Relaxed surfaces of Li4Mn3Ti2O10 (P-1)

Miller indices refer to the conventional cell with roughly a = 5.2 Å, b = 5.3 Å, c = 7.9 Å, alpha = 72.0°, beta = 73.0°, gamma = 78.5°. A slab's termination, or an adsorbate's site, needn't be the most stable one. Unless it was free, the lattice is the bulk crystal's, which may come from another functional.

A (11-2) slab with O added as an adsorbate (Li32Mn24O81Ti16, net moment 2 μB), relaxed in r2SCAN+U with the first 38 atoms held:
153
Lattice="13.0102 0 0 0.205 13.1896 0 0 0 22.0411" pbc="T T F"
O 3.156 9.869 6.012
O 9.662 9.868 6.013
Li 5.563 8.89 6.139
Li 12.068 8.886 6.14
O 6.152 11.232 6.182
O 12.658 11.234 6.182
Mn 0.019 0.102 6.297
Mn 6.527 0.103 6.297
O 0.562 2.163 6.321
O 7.067 2.164 6.32
O 4.455 7.38 6.288
O 10.96 7.378 6.288
Li 4.12 11.532 6.333
Li 10.623 11.532 6.334
O 8.662 12.419 6.349
Mn 2.711 8.062 6.389
Mn 9.215 8.061 6.389
Ti 1.464 10.677 6.428
Ti 7.969 10.676 6.429
O 2.157 12.421 6.351
Li 2.563 1.402 6.478
Li 9.071 1.419 6.478
O 3.556 3.665 6.504
O 10.061 3.663 6.503
Mn 4.116 5.538 6.533
Mn 10.62 5.537 6.533
O 0.936 8.778 6.468
O 7.441 8.777 6.467
O 4.569 1.042 6.585
O 11.073 1.043 6.586
Li 1.326 4.443 6.58
Li 7.828 4.445 6.581
O 5.864 4.708 6.594
O 12.369 4.707 6.593
Ti 5.417 2.891 6.674
Ti 11.924 2.891 6.674
O 2.295 6.159 6.749
O 8.8 6.159 6.749
O 1.311 10.68 8.37
O 7.841 10.681 8.372
O 4.275 12.069 8.45
Li 8.72 12.54 8.414
O 6.579 13.174 8.439
O 13.05 13.16 8.43
Ti 4.541 0.703 8.469
Ti 10.976 0.722 8.472
O 9.167 1.329 8.517
O 5.341 2.599 8.505
O 11.82 2.598 8.516
Mn 6.022 11.339 8.539
Mn 9.777 3.446 8.574
Mn 3.344 3.49 8.582
Mn 12.509 11.345 8.568
O 10.741 12.061 8.567
Li 2.203 12.475 8.629
O 2.683 1.365 8.674
Li 0.653 1.752 8.732
O 1.398 4.381 8.724
Li 5.975 5.128 8.678
Li 12.468 5.118 8.679
Li 4.715 7.613 8.7
O 2.643 8.071 8.72
Mn 0.845 8.783 8.672
Mn 7.369 8.763 8.656
Li 7.183 1.79 8.795
O 7.87 4.384 8.78
O 3.992 5.61 8.75
O 10.485 5.591 8.758
Ti 2.198 6.214 8.767
Ti 8.712 6.201 8.798
Li 11.211 7.644 8.78
O 9.158 8.065 8.75
O 0.311 6.975 8.881
O 6.816 6.973 8.867
O 5.587 9.461 8.905
O 12.091 9.492 8.982
O 4.424 0.82 10.514
O 10.911 0.825 10.548
O 0.868 2.179 10.645
O 3.178 3.267 10.643
Li 2.812 8.641 10.628
Mn 2.624 1.427 10.673
O 9.673 3.342 10.668
Ti 1.291 4.071 10.668
Ti 7.751 4.104 10.744
O 12.538 4.698 10.723
O 2.125 5.88 10.74
Li 9.354 8.602 10.7
O 2.417 12.774 10.714
Mn 9.134 1.54 10.828
O 7.334 2.25 10.789
O 6.003 4.771 10.799
Li 10.537 5.187 10.824
Li 4.045 5.257 10.812
O 8.62 5.922 10.766
O 6.003 11.415 10.838
Li 11.741 2.654 10.867
Mn 4.188 12.147 10.885
Mn 10.711 12.143 10.922
Mn 0.283 6.879 11.001
Mn 6.767 6.898 11.001
O 4.664 7.705 10.974
O 11.213 7.724 10.998
O 0.865 8.993 11.006
O 7.329 8.982 11.01
Ti 5.518 9.627 10.951
O 3.663 10.3 10.963
O 12.498 11.447 11.032
Li 5.156 2.604 11.108
Ti 12.09 9.599 11.092
O 10.183 10.332 11.11
Li 8.008 10.938 11.075
O 8.871 12.795 11.063
Li 1.523 11.122 11.214
O 2.594 1.472 12.554
O 1.192 4.054 12.707
O 7.654 4.156 12.805
Ti 11.112 7.401 12.829
Ti 4.559 7.461 12.8
Mn 0.748 2.14 12.889
Mn 12.381 4.714 12.914
O 4.082 5.648 12.939
O 10.66 5.569 12.88
O 5.363 9.376 12.907
O 9.029 1.543 13.014
O 12.009 2.829 12.961
Mn 5.834 4.81 12.999
Li 2.161 5.683 12.953
Li 8.76 5.759 12.969
O 12.006 9.265 12.966
O 4.177 12.015 13.02
Ti 8.72 12.815 12.988
Mn 7.245 2.234 13.12
O 12.968 6.556 13.053
O 6.368 6.696 13.082
Li 1.061 9.101 13.135
Li 7.435 9.089 13.053
Mn 3.557 10.237 13.144
O 8.076 11.061 13.142
Li 12.579 12.077 13.062
O 5.464 2.938 13.17
Li 6.089 11.99 13.175
O 9.526 8.157 13.29
O 2.998 8.367 13.266
Mn 10.032 10.216 13.273
O 1.839 10.984 13.296
O 10.557 12.323 13.276
O 0.374 0.398 13.381
Li 10.913 1.327 13.369
O 6.862 0.421 13.469
Ti 2.433 12.931 13.544
Li 4.039 1.779 13.875
O 2.839 0.44 14.943

A (11-2) slab with O2H added as an adsorbate (HLi32Mn24O82Ti16, net moment 1 μB), relaxed in r2SCAN+U with the first 38 atoms held:
155
Lattice="13.0102 0 0 0.205 13.1896 0 0 0 22.0411" pbc="T T F"
O 3.156 9.869 6.012
O 9.662 9.868 6.013
Li 5.563 8.89 6.139
Li 12.068 8.886 6.14
O 6.152 11.232 6.182
O 12.658 11.234 6.182
Mn 0.019 0.102 6.297
Mn 6.527 0.103 6.297
O 0.562 2.163 6.321
O 7.067 2.164 6.32
O 4.455 7.38 6.288
O 10.96 7.378 6.288
Li 4.12 11.532 6.333
Li 10.623 11.532 6.334
O 8.662 12.419 6.349
Mn 2.711 8.062 6.389
Mn 9.215 8.061 6.389
Ti 1.464 10.677 6.428
Ti 7.969 10.676 6.429
O 2.157 12.421 6.351
Li 2.563 1.402 6.478
Li 9.071 1.419 6.478
O 3.556 3.665 6.504
O 10.061 3.663 6.503
Mn 4.116 5.538 6.533
Mn 10.62 5.537 6.533
O 0.936 8.778 6.468
O 7.441 8.777 6.467
O 4.569 1.042 6.585
O 11.073 1.043 6.586
Li 1.326 4.443 6.58
Li 7.828 4.445 6.581
O 5.864 4.708 6.594
O 12.369 4.707 6.593
Ti 5.417 2.891 6.674
Ti 11.924 2.891 6.674
O 2.295 6.159 6.749
O 8.8 6.159 6.749
O 1.322 10.691 8.372
O 7.833 10.685 8.372
Li 2.235 12.524 8.4
Li 8.696 12.551 8.407
O 6.574 13.167 8.426
O 13.061 13.162 8.435
Ti 4.469 0.72 8.467
Ti 10.98 0.732 8.47
O 2.67 1.322 8.514
O 9.172 1.335 8.523
O 5.328 2.607 8.514
O 11.826 2.596 8.521
Mn 6.009 11.364 8.548
O 4.248 12.069 8.485
Mn 3.291 3.432 8.581
Mn 9.784 3.454 8.574
Mn 7.361 8.776 8.65
Mn 12.516 11.351 8.573
O 10.747 12.068 8.576
Li 5.966 5.11 8.677
Li 12.475 5.122 8.684
Li 4.715 7.616 8.687
O 2.646 8.071 8.726
O 9.155 8.078 8.744
Mn 0.849 8.781 8.668
Li 0.683 1.725 8.799
Li 7.16 1.763 8.794
O 1.387 4.383 8.759
O 7.88 4.399 8.781
O 3.987 5.602 8.754
O 10.489 5.602 8.756
Ti 2.21 6.208 8.787
Ti 8.717 6.214 8.788
Li 11.221 7.646 8.761
O 0.308 6.981 8.879
O 6.812 6.986 8.858
O 5.577 9.475 8.924
O 12.094 9.496 8.976
O 4.445 0.831 10.527
O 10.913 0.833 10.555
Li 2.821 8.639 10.63
O 3.187 3.328 10.68
O 9.685 3.358 10.667
Ti 1.287 4.073 10.704
Ti 7.781 4.129 10.741
Li 9.349 8.613 10.683
Mn 9.139 1.554 10.816
O 0.847 2.223 10.754
O 7.346 2.271 10.789
O 12.536 4.736 10.76
O 6.02 4.782 10.796
Li 4.033 5.207 10.814
Li 10.548 5.207 10.828
O 2.125 5.91 10.762
O 8.627 5.948 10.761
Mn 2.66 1.493 10.858
Li 11.78 2.652 10.901
Ti 5.515 9.646 10.946
O 6.001 11.434 10.854
Mn 10.698 12.148 10.893
Li 5.258 2.626 10.972
Mn 0.27 6.877 10.997
Mn 6.757 6.909 10.976
O 4.662 7.729 10.982
O 11.203 7.74 11.002
O 0.861 9.003 11.003
O 7.318 8.999 11.023
O 3.662 10.329 11.006
O 12.488 11.455 11.014
Mn 4.215 12.188 10.97
Ti 12.08 9.607 11.08
O 10.17 10.342 11.102
Li 7.993 10.953 11.075
O 8.865 12.807 11.058
Li 1.558 11.062 11.153
O 2.442 12.816 11.168
O 1.181 4.085 12.774
O 7.691 4.19 12.799
Ti 11.107 7.423 12.835
Ti 4.571 7.476 12.802
Mn 12.372 4.745 12.946
O 10.65 5.598 12.894
Li 2.185 5.702 12.945
O 5.354 9.389 12.934
O 2.56 1.528 13.007
O 9.046 1.556 12.997
Mn 0.748 2.181 13.019
O 12.002 2.858 13.029
Mn 5.871 4.845 12.986
O 4.109 5.665 12.958
Li 8.751 5.827 12.962
O 11.995 9.296 12.959
Li 12.504 12.035 13.035
Ti 8.715 12.828 12.981
Mn 7.279 2.266 13.11
O 12.952 6.599 13.072
O 6.393 6.733 13.07
Li 1.045 9.06 13.084
Li 7.424 9.067 13.055
O 4.169 12.02 13.149
O 5.518 2.986 13.161
Mn 3.563 10.228 13.166
O 1.802 10.972 13.223
O 8.052 11.084 13.152
Li 10.906 1.342 13.349
O 9.514 8.174 13.306
O 2.996 8.372 13.274
Mn 10.005 10.223 13.263
Li 6.1 12 13.273
O 10.538 12.323 13.288
O 0.336 0.355 13.374
Ti 2.313 12.855 13.376
O 6.873 0.458 13.493
Li 4.201 1.867 13.828
O 2.717 13.129 15.245
O 3.777 0.636 15.395
H 3.851 0.66 16.354

A (11-2) slab with O2H added as an adsorbate (HLi32Mn24O82Ti16, net moment 1 μB), relaxed in r2SCAN+U with the first 38 atoms held:
155
Lattice="13.0102 0 0 0.205 13.1896 0 0 0 22.0411" pbc="T T F"
O 3.156 9.869 6.012
O 9.662 9.868 6.013
Li 5.563 8.89 6.139
Li 12.068 8.886 6.14
O 6.152 11.232 6.182
O 12.658 11.234 6.182
Mn 0.019 0.102 6.297
Mn 6.527 0.103 6.297
O 0.562 2.163 6.321
O 7.067 2.164 6.32
O 4.455 7.38 6.288
O 10.96 7.378 6.288
Li 4.12 11.532 6.333
Li 10.623 11.532 6.334
O 8.662 12.419 6.349
Mn 2.711 8.062 6.389
Mn 9.215 8.061 6.389
Ti 1.464 10.677 6.428
Ti 7.969 10.676 6.429
O 2.157 12.421 6.351
Li 2.563 1.402 6.478
Li 9.071 1.419 6.478
O 3.556 3.665 6.504
O 10.061 3.663 6.503
Mn 4.116 5.538 6.533
Mn 10.62 5.537 6.533
O 0.936 8.778 6.468
O 7.441 8.777 6.467
O 4.569 1.042 6.585
O 11.073 1.043 6.586
Li 1.326 4.443 6.58
Li 7.828 4.445 6.581
O 5.864 4.708 6.594
O 12.369 4.707 6.593
Ti 5.417 2.891 6.674
Ti 11.924 2.891 6.674
O 2.295 6.159 6.749
O 8.8 6.159 6.749
O 1.306 10.677 8.374
O 7.837 10.684 8.374
Li 8.694 12.557 8.405
O 6.581 13.171 8.425
O 13.048 13.158 8.434
Ti 4.464 0.727 8.46
Ti 10.982 0.723 8.468
O 9.169 1.335 8.52
O 2.684 1.352 8.493
O 5.33 2.606 8.518
O 11.823 2.595 8.519
Mn 6.019 11.37 8.542
O 4.265 12.07 8.492
Mn 3.288 3.444 8.577
Mn 9.787 3.451 8.574
Mn 12.502 11.34 8.563
O 10.737 12.063 8.562
Li 2.195 12.513 8.607
Li 5.962 5.123 8.67
Li 12.471 5.105 8.688
Li 4.698 7.621 8.694
O 2.636 8.065 8.73
O 9.151 8.075 8.747
Mn 0.837 8.775 8.665
Mn 7.361 8.775 8.651
Li 0.68 1.734 8.767
Li 7.164 1.763 8.773
O 1.379 4.373 8.752
O 7.878 4.399 8.77
O 3.98 5.601 8.754
O 10.486 5.599 8.756
Ti 2.197 6.203 8.786
Ti 8.715 6.214 8.784
Li 11.221 7.635 8.765
O 0.297 6.972 8.873
O 6.809 6.987 8.855
O 5.579 9.485 8.927
O 12.08 9.487 8.972
O 4.432 0.829 10.549
O 10.897 0.82 10.554
Li 2.794 8.64 10.637
O 0.823 2.196 10.739
O 3.164 3.308 10.677
O 9.675 3.352 10.667
Ti 1.29 4.046 10.7
Ti 7.773 4.128 10.722
Li 9.341 8.572 10.706
Mn 2.62 1.443 10.814
Mn 9.126 1.543 10.792
O 7.341 2.269 10.751
O 12.53 4.714 10.758
O 6.006 4.781 10.768
Li 4.011 5.219 10.809
Li 10.548 5.189 10.828
O 2.111 5.896 10.754
O 8.619 5.941 10.758
O 2.396 12.769 10.783
Li 11.786 2.634 10.895
Li 5.222 2.685 10.87
Ti 5.509 9.648 10.942
O 5.981 11.432 10.906
Mn 10.677 12.132 10.895
Mn 4.157 12.174 10.89
Mn 0.251 6.85 10.989
Mn 6.742 6.9 10.972
O 4.652 7.728 10.983
O 11.192 7.716 11.003
O 0.837 8.981 11.002
O 7.306 8.985 11.026
O 3.647 10.317 11
Li 8.013 10.912 11.043
O 12.463 11.441 11.02
O 8.84 12.791 11.028
Ti 12.064 9.589 11.08
O 10.147 10.323 11.095
Li 1.508 11.115 11.143
O 1.186 4.041 12.762
O 7.654 4.175 12.782
Ti 11.1 7.398 12.836
Ti 4.552 7.472 12.799
Mn 12.376 4.709 12.938
O 10.649 5.566 12.893
Li 2.164 5.666 12.945
O 4.079 5.667 12.932
O 5.334 9.413 12.936
Ti 8.656 12.818 12.939
O 2.554 1.376 12.993
O 8.99 1.528 13.006
Mn 0.768 2.121 13
Mn 7.225 2.254 13.038
O 12.017 2.818 13.023
O 5.469 2.95 13.037
Mn 5.83 4.821 12.956
Li 8.747 5.793 12.958
O 11.977 9.275 12.958
Li 12.482 12.047 13.025
O 12.952 6.568 13.067
O 6.361 6.715 13.068
Li 1.025 9.035 13.068
Li 7.42 9.041 13.058
Mn 3.541 10.24 13.137
O 8.028 11.068 13.142
Li 6.09 11.862 13.094
O 1.769 10.98 13.16
O 4.102 12.083 13.169
O 10.496 12.315 13.243
O 6.748 0.439 13.338
Li 4.482 1.356 13.276
Li 10.849 1.353 13.345
O 9.5 8.148 13.29
O 2.979 8.391 13.257
Mn 9.99 10.211 13.255
O 0.329 0.337 13.487
Ti 2.27 12.768 13.666
O 2.321 12.273 15.498
O 2.868 0.329 15.616
H 2.235 0.903 16.072

A (11-2) slab with O2H added as an adsorbate (HLi32Mn24O82Ti16, net moment 1 μB), relaxed in r2SCAN+U with the first 38 atoms held:
155
Lattice="13.0102 0 0 0.205 13.1896 0 0 0 22.0411" pbc="T T F"
O 3.156 9.869 6.012
O 9.662 9.868 6.013
Li 5.563 8.89 6.139
Li 12.068 8.886 6.14
O 6.152 11.232 6.182
O 12.658 11.234 6.182
Mn 0.019 0.102 6.297
Mn 6.527 0.103 6.297
O 0.562 2.163 6.321
O 7.067 2.164 6.32
O 4.455 7.38 6.288
O 10.96 7.378 6.288
Li 4.12 11.532 6.333
Li 10.623 11.532 6.334
O 8.662 12.419 6.349
Mn 2.711 8.062 6.389
Mn 9.215 8.061 6.389
Ti 1.464 10.677 6.428
Ti 7.969 10.676 6.429
O 2.157 12.421 6.351
Li 2.563 1.402 6.478
Li 9.071 1.419 6.478
O 3.556 3.665 6.504
O 10.061 3.663 6.503
Mn 4.116 5.538 6.533
Mn 10.62 5.537 6.533
O 0.936 8.778 6.468
O 7.441 8.777 6.467
O 4.569 1.042 6.585
O 11.073 1.043 6.586
Li 1.326 4.443 6.58
Li 7.828 4.445 6.581
O 5.864 4.708 6.594
O 12.369 4.707 6.593
Ti 5.417 2.891 6.674
Ti 11.924 2.891 6.674
O 2.295 6.159 6.749
O 8.8 6.159 6.749
O 1.321 10.692 8.373
O 7.832 10.696 8.378
Li 8.727 12.54 8.394
O 6.551 13.164 8.424
O 13.069 13.166 8.433
Ti 10.985 0.733 8.471
Ti 4.478 0.758 8.495
O 2.679 1.339 8.508
O 9.176 1.329 8.518
O 5.324 2.592 8.525
O 11.828 2.602 8.518
Li 2.173 12.551 8.502
Mn 3.288 3.463 8.576
Mn 9.786 3.457 8.568
Mn 6.021 11.361 8.634
Mn 12.513 11.352 8.566
O 10.747 12.072 8.557
Li 5.971 5.131 8.683
Li 12.476 5.129 8.671
O 3.989 5.604 8.748
O 10.49 5.607 8.748
Li 4.714 7.636 8.734
Li 11.216 7.644 8.724
O 2.647 8.081 8.718
O 9.153 8.08 8.726
Mn 0.846 8.784 8.66
Mn 7.356 8.781 8.656
Li 0.673 1.766 8.778
Li 7.179 1.753 8.797
O 1.385 4.397 8.752
O 7.885 4.397 8.764
Ti 2.211 6.22 8.781
Ti 8.714 6.215 8.782
O 4.23 12.088 8.814
O 0.305 6.986 8.854
O 6.811 6.987 8.865
O 5.588 9.492 8.942
O 12.087 9.493 8.95
O 10.933 0.839 10.55
O 4.431 0.838 10.558
Li 2.825 8.636 10.626
Li 9.356 8.621 10.648
O 0.843 2.262 10.726
O 3.188 3.349 10.667
O 9.699 3.359 10.655
Ti 1.287 4.113 10.708
Ti 7.789 4.118 10.729
O 12.531 4.768 10.745
O 2.123 5.939 10.741
O 8.629 5.942 10.749
Mn 2.642 1.53 10.825
Mn 9.158 1.554 10.814
O 7.363 2.257 10.769
O 6.03 4.761 10.767
Li 4.035 5.191 10.823
Li 10.54 5.218 10.817
Li 11.77 2.691 10.886
O 5.977 11.45 10.893
Mn 4.17 12.174 10.912
Mn 10.719 12.159 10.902
Li 5.271 2.636 10.999
Mn 0.243 6.88 10.966
Mn 6.766 6.897 10.983
O 11.179 7.748 10.979
O 4.673 7.75 10.958
O 0.851 8.994 10.985
O 7.349 9.01 10.993
Ti 5.542 9.609 11.035
O 3.654 10.361 11.017
O 12.494 11.448 10.96
O 2.407 12.814 11.011
Ti 12.065 9.607 11.053
O 10.171 10.352 11.081
Li 8.07 10.935 11.063
Li 1.517 11.031 11.113
O 8.888 12.812 11.058
O 4.197 12.265 12.74
O 1.178 4.155 12.759
O 7.709 4.162 12.777
Ti 4.557 7.43 12.792
Ti 11.078 7.442 12.815
O 2.511 1.571 12.95
Mn 12.365 4.793 12.94
O 4.132 5.604 12.885
O 10.635 5.619 12.888
O 5.421 9.312 12.917
O 11.98 9.303 12.932
Li 6.139 12.077 12.9
O 9.081 1.545 12.993
Mn 0.732 2.253 13.005
O 11.988 2.92 13.012
Mn 5.88 4.805 12.961
Li 2.198 5.822 12.957
Li 8.725 5.812 12.976
Li 0.981 8.895 13.048
Ti 8.757 12.827 12.988
Mn 7.303 2.247 13.092
O 5.532 2.934 13.1
O 6.413 6.67 13.057
O 12.932 6.658 13.056
Li 7.473 9.046 13.055
O 1.622 11.107 13.138
O 8.075 11.088 13.106
Li 12.627 11.945 13.059
O 2.95 8.162 13.248
Mn 3.482 10.216 13.193
Ti 2.223 12.877 13.221
O 0.275 0.442 13.314
Li 10.993 1.3 13.309
O 9.491 8.198 13.298
Mn 10.019 10.232 13.259
O 10.574 12.304 13.278
O 6.895 0.444 13.482
Li 4.232 1.721 13.666
O 2.895 12.8 15.032
O 3.773 0.55 15.258
H 4.658 13.153 15.612

A (11-2) slab with O2H added as an adsorbate (HLi32Mn24O82Ti16, net moment 1 μB), relaxed in r2SCAN+U with the first 38 atoms held:
155
Lattice="13.0102 0 0 0.205 13.1896 0 0 0 22.0411" pbc="T T F"
O 3.156 9.869 6.012
O 9.662 9.868 6.013
Li 5.563 8.89 6.139
Li 12.068 8.886 6.14
O 6.152 11.232 6.182
O 12.658 11.234 6.182
Mn 0.019 0.102 6.297
Mn 6.527 0.103 6.297
O 0.562 2.163 6.321
O 7.067 2.164 6.32
O 4.455 7.38 6.288
O 10.96 7.378 6.288
Li 4.12 11.532 6.333
Li 10.623 11.532 6.334
O 8.662 12.419 6.349
Mn 2.711 8.062 6.389
Mn 9.215 8.061 6.389
Ti 1.464 10.677 6.428
Ti 7.969 10.676 6.429
O 2.157 12.421 6.351
Li 2.563 1.402 6.478
Li 9.071 1.419 6.478
O 3.556 3.665 6.504
O 10.061 3.663 6.503
Mn 4.116 5.538 6.533
Mn 10.62 5.537 6.533
O 0.936 8.778 6.468
O 7.441 8.777 6.467
O 4.569 1.042 6.585
O 11.073 1.043 6.586
Li 1.326 4.443 6.58
Li 7.828 4.445 6.581
O 5.864 4.708 6.594
O 12.369 4.707 6.593
Ti 5.417 2.891 6.674
Ti 11.924 2.891 6.674
O 2.295 6.159 6.749
O 8.8 6.159 6.749
O 1.32 10.691 8.375
O 7.831 10.696 8.38
Li 8.727 12.538 8.396
O 6.549 13.165 8.423
O 13.069 13.165 8.433
Ti 10.987 0.73 8.468
Ti 4.479 0.759 8.495
O 2.681 1.338 8.509
O 9.177 1.33 8.515
O 5.322 2.592 8.528
O 11.829 2.6 8.517
O 10.746 12.071 8.545
Li 2.168 12.552 8.521
Mn 3.28 3.467 8.571
Mn 9.791 3.459 8.568
Mn 12.511 11.349 8.563
Mn 6.022 11.36 8.64
Li 5.97 5.137 8.68
Li 12.475 5.129 8.674
O 3.985 5.604 8.747
O 10.49 5.607 8.746
Li 4.708 7.641 8.736
Li 11.218 7.637 8.718
O 2.646 8.081 8.72
O 9.152 8.079 8.723
Mn 0.845 8.781 8.661
Mn 7.354 8.782 8.66
Li 0.67 1.767 8.778
Li 7.186 1.754 8.78
O 1.38 4.395 8.75
O 7.889 4.396 8.756
Ti 2.204 6.221 8.779
Ti 8.713 6.217 8.777
O 4.233 12.092 8.829
O 0.305 6.981 8.856
O 6.809 6.985 8.862
O 5.586 9.493 8.944
O 12.082 9.487 8.937
O 10.93 0.834 10.546
O 4.432 0.85 10.575
Li 2.829 8.64 10.642
O 0.842 2.255 10.731
O 7.37 2.256 10.74
O 3.183 3.348 10.66
O 9.702 3.358 10.654
Ti 1.284 4.114 10.71
Ti 7.794 4.121 10.719
O 6.027 4.754 10.747
O 12.529 4.76 10.746
O 2.118 5.935 10.741
O 8.626 5.939 10.746
Li 9.35 8.602 10.651
Mn 2.635 1.529 10.822
Mn 9.157 1.551 10.796
Li 4.024 5.201 10.818
Li 10.541 5.221 10.816
Li 5.27 2.698 10.908
Li 11.773 2.682 10.889
O 5.982 11.446 10.896
O 12.482 11.441 10.939
Mn 10.71 12.15 10.89
Mn 4.178 12.178 10.917
Mn 0.252 6.885 10.979
Mn 6.76 6.894 10.981
O 11.179 7.735 10.977
O 4.667 7.752 10.961
O 0.846 8.991 10.968
O 7.348 8.999 10.987
Ti 5.531 9.607 11.044
Ti 12.054 9.6 11.041
O 3.671 10.369 11.04
Li 8.072 10.912 11.037
O 2.408 12.806 10.986
O 8.877 12.804 11.03
O 10.161 10.339 11.066
Li 1.543 11.006 11.074
O 4.213 12.326 12.743
O 1.178 4.144 12.761
O 7.693 4.148 12.765
Ti 4.556 7.421 12.796
Ti 11.079 7.429 12.814
Mn 5.858 4.777 12.939
Mn 12.358 4.778 12.939
O 4.121 5.596 12.869
O 10.625 5.609 12.884
O 5.443 9.302 12.925
O 11.978 9.306 12.918
Li 6.165 11.977 12.898
O 2.524 1.525 12.97
O 9.061 1.525 12.993
Mn 0.748 2.241 13.008
Mn 7.278 2.237 13.044
O 5.51 2.896 13.015
O 11.997 2.901 13.012
Li 2.194 5.811 12.979
Li 8.708 5.802 12.98
Li 1 9.031 13.024
Li 7.481 9.03 13.043
O 1.606 11.069 13.044
Li 12.6 11.925 13.029
Ti 8.732 12.824 12.951
O 6.408 6.639 13.054
O 12.919 6.636 13.059
O 8.063 11.079 13.102
Li 4.445 1.319 13.223
Mn 10.011 10.226 13.248
O 10.557 12.296 13.239
Ti 2.177 12.835 13.19
O 0.263 0.427 13.309
Li 10.98 1.287 13.294
O 2.965 8.161 13.267
O 9.491 8.192 13.296
Mn 3.515 10.217 13.303
O 6.834 0.43 13.38
O 2.777 12.671 15.031
O 3.315 11.34 15.295
H 4.076 11.571 15.845

A (11-2) slab with O2H added as an adsorbate (HLi32Mn24O82Ti16, net moment 1 μB), relaxed in r2SCAN+U with the first 38 atoms held:
155
Lattice="13.0102 0 0 0.205 13.1896 0 0 0 22.0411" pbc="T T F"
O 3.156 9.869 6.012
O 9.662 9.868 6.013
Li 5.563 8.89 6.139
Li 12.068 8.886 6.14
O 6.152 11.232 6.182
O 12.658 11.234 6.182
Mn 0.019 0.102 6.297
Mn 6.527 0.103 6.297
O 0.562 2.163 6.321
O 7.067 2.164 6.32
O 4.455 7.38 6.288
O 10.96 7.378 6.288
Li 4.12 11.532 6.333
Li 10.623 11.532 6.334
O 8.662 12.419 6.349
Mn 2.711 8.062 6.389
Mn 9.215 8.061 6.389
Ti 1.464 10.677 6.428
Ti 7.969 10.676 6.429
O 2.157 12.421 6.351
Li 2.563 1.402 6.478
Li 9.071 1.419 6.478
O 3.556 3.665 6.504
O 10.061 3.663 6.503
Mn 4.116 5.538 6.533
Mn 10.62 5.537 6.533
O 0.936 8.778 6.468
O 7.441 8.777 6.467
O 4.569 1.042 6.585
O 11.073 1.043 6.586
Li 1.326 4.443 6.58
Li 7.828 4.445 6.581
O 5.864 4.708 6.594
O 12.369 4.707 6.593
Ti 5.417 2.891 6.674
Ti 11.924 2.891 6.674
O 2.295 6.159 6.749
O 8.8 6.159 6.749
O 1.324 10.693 8.371
O 7.833 10.685 8.375
Li 2.237 12.524 8.393
Li 8.698 12.553 8.408
O 6.574 13.166 8.427
O 13.063 13.164 8.434
Ti 4.468 0.722 8.469
Ti 10.98 0.732 8.47
O 2.67 1.32 8.514
O 9.172 1.334 8.521
O 5.326 2.606 8.514
O 11.825 2.597 8.52
Mn 6.01 11.365 8.548
O 4.25 12.068 8.498
Mn 3.29 3.434 8.581
Mn 9.783 3.453 8.573
Mn 12.518 11.353 8.573
O 10.749 12.068 8.574
Li 5.964 5.109 8.677
Li 12.473 5.126 8.683
Li 4.713 7.616 8.689
O 2.648 8.072 8.728
O 9.154 8.076 8.744
Mn 0.851 8.784 8.67
Mn 7.361 8.775 8.651
Li 0.683 1.727 8.798
Li 7.158 1.763 8.795
O 1.384 4.384 8.758
O 7.878 4.397 8.779
O 3.986 5.602 8.755
O 10.488 5.602 8.756
Ti 2.21 6.21 8.789
Ti 8.715 6.211 8.788
Li 11.221 7.649 8.763
O 0.308 6.985 8.878
O 6.81 6.986 8.856
O 5.579 9.481 8.932
O 12.097 9.499 8.976
O 4.445 0.831 10.528
O 10.913 0.835 10.553
Li 2.823 8.647 10.636
O 0.838 2.228 10.749
O 3.183 3.33 10.678
O 9.681 3.355 10.667
Ti 1.278 4.075 10.699
Ti 7.774 4.122 10.739
Li 9.356 8.605 10.684
Mn 9.137 1.551 10.814
O 7.341 2.265 10.781
O 12.53 4.742 10.757
O 6.016 4.78 10.792
Li 4.029 5.204 10.815
Li 10.542 5.206 10.827
O 2.122 5.911 10.76
O 8.624 5.942 10.759
Mn 2.658 1.498 10.867
Li 11.771 2.655 10.9
O 6.011 11.435 10.896
Mn 10.704 12.151 10.896
Li 5.242 2.62 10.996
Mn 0.268 6.881 10.997
Mn 6.755 6.902 10.973
O 4.663 7.732 10.984
O 11.203 7.743 11
O 0.865 9.006 11.005
O 7.322 8.991 11.017
Ti 5.522 9.639 10.953
O 3.67 10.338 11.02
O 12.493 11.458 11.019
Mn 4.22 12.191 10.978
Ti 12.083 9.612 11.082
O 10.174 10.344 11.096
Li 8.033 10.929 11.056
O 8.87 12.806 11.05
Li 1.565 11.061 11.17
O 2.451 12.82 11.195
O 1.17 4.093 12.773
O 7.678 4.171 12.796
Ti 11.101 7.426 12.832
Ti 4.574 7.472 12.805
Mn 12.362 4.752 12.945
O 10.641 5.601 12.892
Li 2.181 5.706 12.947
O 5.365 9.383 12.935
O 2.531 1.563 12.987
O 9.023 1.551 13.003
Mn 0.73 2.196 13.02
O 11.983 2.868 13.027
Mn 5.866 4.839 12.983
O 4.107 5.662 12.955
Li 8.745 5.804 12.968
O 11.995 9.297 12.958
Ti 8.713 12.824 12.973
Mn 7.248 2.243 13.101
O 5.493 2.982 13.146
O 12.945 6.603 13.07
O 6.396 6.725 13.066
Li 7.461 9.03 13.053
Li 1.047 9.064 13.092
O 8.065 11.07 13.122
Li 6.173 11.891 13.059
Li 12.495 12.043 13.05
Mn 3.573 10.225 13.185
O 1.815 10.976 13.224
O 4.211 12.007 13.193
O 9.507 8.18 13.294
O 3.001 8.37 13.278
Mn 10.014 10.227 13.267
O 10.54 12.327 13.284
O 0.329 0.362 13.403
O 6.85 0.423 13.447
Li 10.877 1.368 13.376
Ti 2.288 12.873 13.377
Li 4.084 2.033 13.905
H 4.597 12.982 14.694
O 3.95 0.487 15.235
O 2.794 13.18 15.189
